Relaxed structures: In0.8125Ga0.1875P/In0.6875Al0.3125As on In0.625Al0.375As(001)

Each layer is strained to the substrate's lattice, and an alloy is one quasirandom cell.

Bulk In0.8125Ga0.1875P, strained in its (001) plane (In0.8125Ga0.1875P), relaxed in r2SCAN+rVV10:
{"group": "C2", "cell": {"a": 11.856, "b": 11.856, "c": 11.313, "beta": 90.0}, "sites": [["Ga", "2a", 0, 0.745, 0], ["Ga", "4c", 0.0004, 0.5025, 0.2471], ["In", "2a", 0, 0.2549, 0], ["In", "2b", 0, 0.2551, 0.5], ["In", "2b", 0, 0.7454, 0.5], ["In", "4c", 0.0002, 0.9973, 0.2473], ["In", "4c", 0.2454, 0.5002, 0.5007], ["In", "4c", 0.2458, 0.4997, 0.9999], ["In", "4c", 0.2479, 0.75, 0.752], ["In", "4c", 0.2481, 0.75, 0.2469], ["P", "4c", 0.1133, 0.6249, 0.875], ["P", "4c", 0.119, 0.619, 0.3671], ["P", "4c", 0.1192, 0.3812, 0.1326], ["P", "4c", 0.1195, 0.3822, 0.6357], ["P", "4c", 0.1197, 0.8676, 0.1148], ["P", "4c", 0.1253, 0.1254, 0.8778], ["P", "4c", 0.1257, 0.8745, 0.6223], ["P", "4c", 0.1259, 0.1252, 0.3748]]}

A superlattice of the two layers (6 Al, 24 As, 5 Ga, 37 In and 24 P atoms), relaxed in r2SCAN:
96
Lattice="8.3835 0 0 0 8.3835 0 0 0 34.9036" pbc="T T T"
Ga 4.21 4.217 0.734
In 8.364 4.212 0.686
In 4.208 8.364 0.749
In 8.358 8.36 0.787
P 2.189 4.193 2.019
P 6.197 4.291 2.107
P 2.111 0 2.173
P 6.26 8.273 2.258
In 2.137 2.142 3.536
In 6.251 2.132 3.533
In 2.128 6.242 3.537
Ga 6.245 6.239 3.539
P 8.278 6.267 4.833
P 0.001 2.102 4.915
P 4.288 6.182 4.948
P 4.196 2.2 5.031
Ga 4.216 4.207 6.326
In 8.367 4.206 6.324
In 4.21 8.365 6.334
In 8.363 8.359 6.328
P 2.203 4.205 7.643
P 6.186 4.19 7.676
P 6.278 0.001 7.804
P 2.105 8.377 7.771
In 2.14 2.145 9.179
In 6.251 2.143 9.188
In 2.137 6.244 9.17
In 6.249 6.242 9.179
P 8.378 2.128 10.591
P 0.003 6.255 10.558
P 4.206 2.212 10.713
P 4.192 6.18 10.681
In 4.209 8.369 12.018
In 8.361 8.364 11.983
Ga 4.209 4.218 12.052
In 8.366 4.211 12.065
P 2.085 0.001 13.395
P 2.212 4.196 13.375
P 6.172 4.292 13.457
P 6.292 8.283 13.477
In 2.138 2.094 14.824
In 6.249 2.09 14.823
In 2.13 6.294 14.826
Ga 6.245 6.296 14.818
P 8.275 6.277 16.118
P 0.002 2.102 16.205
P 4.294 6.398 16.238
P 4.193 1.986 16.328
In 4.212 4.214 17.618
In 8.361 4.212 17.613
Al 4.213 8.368 17.628
In 8.362 8.36 17.62
As 6.176 0.008 19.1
As 2.095 4.207 19.133
As 2.206 8.361 19.064
As 6.287 4.181 19.17
In 2.134 2.087 20.659
In 6.25 2.086 20.703
In 2.137 6.293 20.684
In 6.251 6.295 20.666
As 0.01 2.085 22.196
As 8.372 6.299 22.169
As 4.181 2.195 22.311
As 4.21 6.186 22.285
Al 4.207 4.208 23.743
In 8.362 4.207 23.74
In 4.21 8.369 23.731
In 8.36 8.369 23.737
As 2.203 4.294 25.172
As 2.095 8.282 25.238
As 6.283 0.002 25.325
As 6.174 4.191 25.259
In 2.132 2.104 26.631
Al 6.252 2.098 26.633
Al 2.129 6.284 26.63
Al 6.255 6.286 26.631
As 0.002 6.275 27.912
As 8.283 2.107 27.998
As 4.191 6.384 28.027
As 4.295 1.999 28.114
In 4.207 4.211 29.525
In 8.368 4.212 29.523
Al 4.208 8.365 29.523
In 8.369 8.362 29.523
As 2.208 0.01 30.967
As 2.094 4.179 31.049
As 6.175 8.366 30.993
As 6.289 4.204 31.077
In 2.136 2.08 32.605
In 6.251 2.079 32.579
In 2.136 6.3 32.559
In 6.25 6.302 32.596
As 8.367 2.056 34.105
As 0.01 6.326 34.066
As 4.214 2.188 34.22
As 4.183 6.198 34.183
